Relaxed structures: I4/mcm RbN3(101) on P42/mnm SnO2(100)

2 cells of RbN3(101) on 4 of SnO2(100), with [010] along [001]; the film is strained by +2.5% and −1.6% in the plane and +0.7% along its normal. The learned potential PET-MAD placed the film on the substrate, for up to three pairs of terminations. DFT then relaxed up to 6 Å on each side of the interface, with the rest of the substrate held and the rest of the film rigid, and the same atoms of each slab alone.

The interface (48 N, 64 O, 16 Rb and 32 Sn atoms), relaxed in r2SCAN+rVV10:
160
Lattice="6.4097 0 0 0 9.5039 0 0 0 51.84" pbc="T T F"
O 3.204 1.725 6.555
O 6.409 1.725 6.555
O 3.204 6.477 6.555
O 6.409 6.477 6.555
Sn 1.601 2.321 7.589
Sn 4.806 2.321 7.589
Sn 1.601 7.073 7.589
Sn 4.806 7.073 7.589
O 0 3.425 8.448
O 3.205 3.425 8.448
O 0 8.177 8.448
O 3.205 8.177 8.448
O 1.601 0.973 9.106
O 4.806 0.973 9.106
O 1.601 5.725 9.106
O 4.806 5.725 9.106
Sn 3.203 0.005 9.991
Sn 6.408 0.005 9.991
Sn 3.203 4.757 9.991
Sn 6.408 4.757 9.991
O 1.601 3.822 10.898
O 4.806 3.822 10.898
O 1.601 8.574 10.898
O 4.806 8.574 10.898
O 0 1.451 11.45
O 3.205 1.451 11.45
O 0 6.203 11.45
O 3.205 6.203 11.45
Sn 1.602 2.376 12.363
Sn 4.807 2.376 12.363
Sn 1.602 7.128 12.363
Sn 4.807 7.128 12.363
O 0 3.3 13.286
O 3.205 3.3 13.286
O 0 8.052 13.286
O 3.205 8.052 13.286
O 1.602 0.923 13.815
O 4.807 0.923 13.815
O 1.602 5.676 13.815
O 4.807 5.676 13.815
Sn 0 0 14.739
Sn 3.205 0 14.739
Sn 0 4.752 14.739
Sn 3.205 4.752 14.739
O 1.602 3.828 15.662
O 4.807 3.828 15.662
O 1.602 8.58 15.662
O 4.807 8.58 15.662
O 0 1.452 16.191
O 3.205 1.452 16.191
O 0 6.204 16.191
O 3.205 6.204 16.191
Sn 1.602 2.376 17.115
Sn 4.807 2.376 17.115
Sn 1.602 7.128 17.115
Sn 4.807 7.128 17.115
O 0 3.3 18.038
O 3.205 3.3 18.038
O 0 8.052 18.038
O 3.205 8.052 18.038
O 1.602 0.923 18.567
O 4.807 0.923 18.567
O 1.602 5.676 18.567
O 4.807 5.676 18.567
Sn 0 0 19.491
Sn 3.205 0 19.491
Sn 0 4.752 19.491
Sn 3.205 4.752 19.491
O 1.603 3.826 20.412
O 4.806 3.828 20.413
O 1.603 8.582 20.405
O 4.808 8.58 20.404
O 0.002 6.196 20.948
O 3.203 6.21 20.928
O 3.207 1.443 20.954
O 6.407 1.443 20.953
Sn 1.626 7.133 21.846
Sn 4.786 7.131 21.846
Sn 1.588 2.372 21.87
Sn 4.819 2.376 21.873
O 3.2 3.305 22.738
O 0.003 8.029 22.72
O 6.408 3.367 22.794
O 3.208 8.119 22.795
O 1.586 1.01 23.389
O 4.843 1.018 23.402
O 1.635 5.778 23.367
O 4.756 5.772 23.353
Sn 3.182 4.648 24.206
Sn 0.017 9.357 24.176
Sn 6.397 4.852 24.267
Sn 3.223 0.013 24.363
O 4.764 4.051 25.25
O 1.597 4.019 25.264
O 1.561 8.826 25.322
O 4.884 8.804 25.318
N 3.303 1.55 26.005
N 0.005 6.271 25.968
Rb 6.234 2.241 26.528
N 2.762 1.238 27.015
N 6.178 5.692 26.977
N 2.221 1.012 28.018
N 5.95 5.157 27.984
Rb 3.058 4.106 28.137
Rb 6.378 8.489 28.08
N 2.227 6.732 29.033
N 5.414 1.817 29.178
N 3.158 7.223 29.557
N 6.309 2.384 29.696
N 4.091 7.713 30.089
N 0.795 2.949 30.206
Rb 3.135 1.044 30.839
Rb 6.388 5.816 30.846
N 3.912 4.121 31.061
N 0.714 8.859 31.069
N 3.133 4.19 31.943
N 6.338 8.942 31.943
N 2.371 4.218 32.84
N 5.576 8.97 32.84
Rb 6.282 2.76 33.101
Rb 3.078 7.512 33.101
N 2.264 0.921 33.719
N 5.469 5.673 33.719
N 3.127 1.432 34.346
N 6.332 6.184 34.346
N 3.99 1.945 34.973
N 0.785 6.697 34.973
Rb 6.384 0.104 35.594
Rb 3.18 4.856 35.594
N 0.691 3.398 35.843
N 3.896 8.15 35.843
N 6.338 3.425 36.74
N 3.133 8.177 36.74
N 5.576 3.454 37.638
N 2.371 8.206 37.638
Rb 3.078 1.996 37.898
Rb 6.282 6.748 37.898
N 5.469 0.156 38.517
N 2.264 4.908 38.517
N 6.332 0.668 39.144
N 3.127 5.42 39.144
N 0.778 1.17 39.772
N 3.986 5.917 39.772
Rb 3.136 8.792 40.378
Rb 6.365 4.002 40.473
N 0.819 6.847 40.911
N 4.011 2.14 41.001
N 6.333 7.371 41.471
N 3.175 2.606 41.68
N 5.438 7.889 42.022
N 2.336 3.076 42.36
Rb 3.106 6.077 42.728
Rb 6.373 1.078 42.786
N 2.397 8.91 43.29
N 5.586 4.251 43.492
N 3.195 0.013 43.904
N 0.118 4.529 44.15
N 3.99 0.621 44.519
N 1.046 4.791 44.811
Rb 3.442 3.272 45.189

The strained slab of I4/mcm RbN3(101) alone (48 N and 16 Rb atoms), relaxed in r2SCAN+rVV10:
64
Lattice="6.4097 0 0 0 9.5039 0 0 0 33.6" pbc="T T F"
Rb 0.191 1.809 7.173
N 4.227 0.274 7.524
N 0.739 4.468 7.786
N 3.3 0.548 8.186
N 6.383 5.048 8.466
N 2.361 0.832 8.849
N 5.614 5.627 9.144
Rb 3.136 4.012 9.502
Rb 6.291 8.488 9.55
N 5.516 1.995 9.973
N 2.218 6.68 10.354
N 6.351 2.478 10.65
N 3.121 7.216 10.876
N 0.775 2.959 11.327
N 4.025 7.756 11.412
Rb 3.122 1.068 11.907
Rb 6.331 5.798 12.067
N 3.947 4.081 12.348
N 0.742 8.854 12.346
N 3.164 4.17 13.225
N 6.369 8.922 13.225
N 2.402 4.199 14.123
N 5.607 8.95 14.123
Rb 6.313 2.741 14.383
Rb 3.108 7.493 14.383
N 2.295 0.901 15.001
N 5.5 5.653 15.001
N 3.158 1.413 15.629
N 6.363 6.165 15.629
N 4.021 1.925 16.255
N 0.816 6.677 16.255
Rb 0.006 0.084 16.877
Rb 3.211 4.836 16.877
N 0.722 3.378 17.126
N 3.927 8.13 17.126
N 6.369 3.406 18.023
N 3.164 8.158 18.023
N 5.607 3.434 18.921
N 2.402 8.186 18.921
Rb 3.108 1.976 19.181
Rb 6.313 6.728 19.181
N 5.5 0.136 19.799
N 2.295 4.888 19.799
N 6.363 0.648 20.427
N 3.158 5.4 20.427
N 0.809 1.151 21.054
N 4.017 5.897 21.054
Rb 3.167 8.772 21.661
Rb 6.395 3.983 21.755
N 0.85 6.827 22.194
N 4.042 2.12 22.283
N 6.364 7.351 22.754
N 3.206 2.586 22.963
N 5.469 7.869 23.304
N 2.366 3.056 23.643
Rb 3.136 6.057 24.011
Rb 6.403 1.058 24.068
N 2.428 8.891 24.572
N 5.617 4.231 24.774
N 3.226 9.497 25.186
N 0.148 4.509 25.433
N 4.021 0.601 25.801
N 1.077 4.771 26.094
Rb 3.473 3.253 26.471

The interface (48 N, 64 O, 16 Rb and 32 Sn atoms), relaxed in r2SCAN+rVV10:
160
Lattice="6.4097 0 0 0 9.5039 0 0 0 53.76" pbc="T T F"
O 3.204 1.725 7.073
O 6.409 1.725 7.073
O 3.204 6.477 7.073
O 6.409 6.477 7.073
Sn 1.601 2.321 8.107
Sn 4.806 2.321 8.107
Sn 1.601 7.073 8.107
Sn 4.806 7.073 8.107
O 0 3.425 8.967
O 3.205 3.425 8.967
O 0 8.177 8.967
O 3.205 8.177 8.967
O 1.601 0.973 9.624
O 4.806 0.973 9.624
O 1.601 5.725 9.624
O 4.806 5.725 9.624
Sn 3.203 0.005 10.509
Sn 6.408 0.005 10.509
Sn 3.203 4.757 10.509
Sn 6.408 4.757 10.509
O 1.601 3.822 11.417
O 4.806 3.822 11.417
O 1.601 8.574 11.417
O 4.806 8.574 11.417
O 0 1.451 11.968
O 3.205 1.451 11.968
O 0 6.203 11.968
O 3.205 6.203 11.968
Sn 1.602 2.376 12.881
Sn 4.807 2.376 12.881
Sn 1.602 7.128 12.881
Sn 4.807 7.128 12.881
O 0 3.3 13.805
O 3.205 3.3 13.805
O 0 8.052 13.805
O 3.205 8.052 13.805
O 1.602 0.923 14.334
O 4.807 0.923 14.334
O 1.602 5.676 14.334
O 4.807 5.676 14.334
Sn 0 0 15.257
Sn 3.205 0 15.257
Sn 0 4.752 15.257
Sn 3.205 4.752 15.257
O 1.602 3.828 16.181
O 4.807 3.828 16.181
O 1.602 8.58 16.181
O 4.807 8.58 16.181
O 0 1.452 16.71
O 3.205 1.452 16.71
O 0 6.204 16.71
O 3.205 6.204 16.71
Sn 1.602 2.376 17.633
Sn 4.807 2.376 17.633
Sn 1.602 7.128 17.633
Sn 4.807 7.128 17.633
O 0 3.3 18.557
O 3.205 3.3 18.557
O 0 8.052 18.557
O 3.205 8.052 18.557
O 1.602 0.923 19.086
O 4.807 0.923 19.086
O 1.602 5.676 19.086
O 4.807 5.676 19.086
Sn 0 0 20.009
Sn 3.205 0 20.009
Sn 0 4.752 20.009
Sn 3.205 4.752 20.009
O 1.605 3.838 20.928
O 4.804 3.838 20.93
O 4.811 8.586 20.945
O 1.598 8.588 20.951
O 0.001 1.466 21.438
O 3.203 6.232 21.428
O 3.202 1.446 21.464
O 0.001 6.207 21.465
Sn 1.585 2.382 22.371
Sn 4.822 2.383 22.372
Sn 1.609 7.112 22.384
Sn 4.8 7.111 22.377
O 3.2 3.255 23.291
O 0.001 3.352 23.285
O 6.407 8.028 23.34
O 3.21 8.072 23.317
O 4.851 0.97 23.841
O 1.656 5.709 23.849
O 4.741 5.702 23.835
O 1.565 1.002 23.882
Sn 3.212 0.025 24.709
Sn 3.202 4.611 24.77
Sn 6.395 4.793 24.791
Sn 0.009 9.386 24.827
O 1.593 4.029 25.813
O 4.806 3.953 25.766
O 1.675 8.95 25.886
O 4.762 9.08 25.943
N 6.276 6.561 26.076
N 0.447 6.54 27.115
N 0.992 6.551 28.132
Rb 0.12 3.457 28.26
Rb 3.417 8.145 28.301
N 1.002 0.71 29.101
N 4.202 5.383 29.105
N 0.119 0.177 29.661
N 3.323 4.851 29.675
N 2.442 4.313 30.25
N 5.636 9.148 30.224
Rb 3.26 1.467 30.813
Rb 0.056 6.223 30.837
N 5.663 3.276 31.34
N 2.458 8.097 31.407
N 0.103 2.8 32
N 3.306 7.59 32.043
N 0.951 2.324 32.667
N 4.155 7.083 32.687
Rb 3.354 4.273 33.293
Rb 0.149 9.025 33.293
N 4.07 0.979 33.542
N 0.865 5.731 33.542
N 3.307 0.952 34.439
N 0.102 5.703 34.439
N 2.545 0.923 35.337
N 5.75 5.675 35.337
Rb 0.047 2.381 35.597
Rb 3.252 7.133 35.597
N 2.438 4.221 36.216
N 5.643 8.973 36.216
N 3.301 3.709 36.843
N 0.096 8.461 36.843
N 4.164 3.197 37.469
N 0.959 7.949 37.469
Rb 3.354 0.286 38.091
Rb 0.149 5.038 38.091
N 0.865 1.743 38.34
N 4.07 6.495 38.34
N 0.102 1.716 39.237
N 3.307 6.468 39.237
N 5.75 1.688 40.135
N 2.545 6.44 40.135
Rb 3.252 3.146 40.395
Rb 0.047 7.898 40.395
N 2.445 0.343 41.06
N 5.636 5.089 41.057
N 0.067 4.59 41.712
N 3.275 9.359 41.737
N 0.913 4.098 42.361
N 4.11 8.874 42.406
Rb 0.105 1.243 42.862
Rb 3.303 5.91 42.938
N 4.149 3.008 43.507
N 0.952 7.919 43.48
N 3.257 2.475 44.059
N 0.08 7.373 44.055
N 2.365 1.939 44.603
N 5.612 6.843 44.622
Rb 3.201 8.634 45.338
Rb 0.202 4.104 45.443
N 2.585 5.869 45.871
N 3.273 4.993 46.271
N 3.95 4.127 46.666

The strained slab of I4/mcm RbN3(101) alone (48 N and 16 Rb atoms), relaxed in r2SCAN+rVV10:
64
Lattice="6.4097 0 0 0 9.5039 0 0 0 33.6" pbc="T T F"
N 5.692 7.683 6.92
N 0.068 6.992 7.437
N 0.873 6.293 7.966
Rb 3.212 7.956 8.332
Rb 0.223 3.535 8.455
N 1.034 0.682 9.079
N 4.2 5.223 9.151
N 0.14 0.171 9.646
N 3.32 4.749 9.766
N 5.651 9.166 10.217
N 2.436 4.266 10.384
Rb 0.062 6.254 10.82
Rb 3.27 1.402 10.873
N 5.673 3.266 11.389
N 2.445 8.064 11.448
N 0.102 2.781 12.056
N 3.3 7.568 12.086
N 0.94 2.296 12.73
N 4.153 7.071 12.73
Rb 3.329 4.257 13.362
Rb 0.124 9.009 13.362
N 4.045 0.962 13.611
N 0.841 5.714 13.611
N 3.283 0.935 14.509
N 0.078 5.687 14.509
N 2.521 0.907 15.406
N 5.726 5.659 15.406
Rb 0.022 2.365 15.667
Rb 3.227 7.117 15.667
N 2.413 4.205 16.285
N 5.618 8.957 16.285
N 3.276 3.693 16.912
N 0.072 8.445 16.912
N 4.139 3.18 17.539
N 0.935 7.932 17.539
Rb 3.329 0.27 18.16
Rb 0.124 5.021 18.16
N 0.841 1.727 18.409
N 4.045 6.479 18.409
N 0.078 1.7 19.306
N 3.283 6.452 19.306
N 5.726 1.671 20.204
N 2.521 6.423 20.204
Rb 3.227 3.129 20.464
Rb 0.022 7.881 20.464
N 2.421 0.326 21.13
N 5.611 5.072 21.127
N 0.042 4.573 21.782
N 3.25 9.342 21.806
N 0.889 4.081 22.431
N 4.086 8.858 22.475
Rb 0.08 1.227 22.931
Rb 3.278 5.893 23.007
N 0.927 7.902 23.549
N 4.124 2.991 23.576
N 3.232 2.458 24.128
N 0.055 7.357 24.124
N 2.341 1.923 24.672
N 5.588 6.827 24.691
Rb 3.177 8.618 25.407
Rb 0.178 4.088 25.512
N 2.561 5.853 25.941
N 3.248 4.976 26.341
N 3.925 4.111 26.735
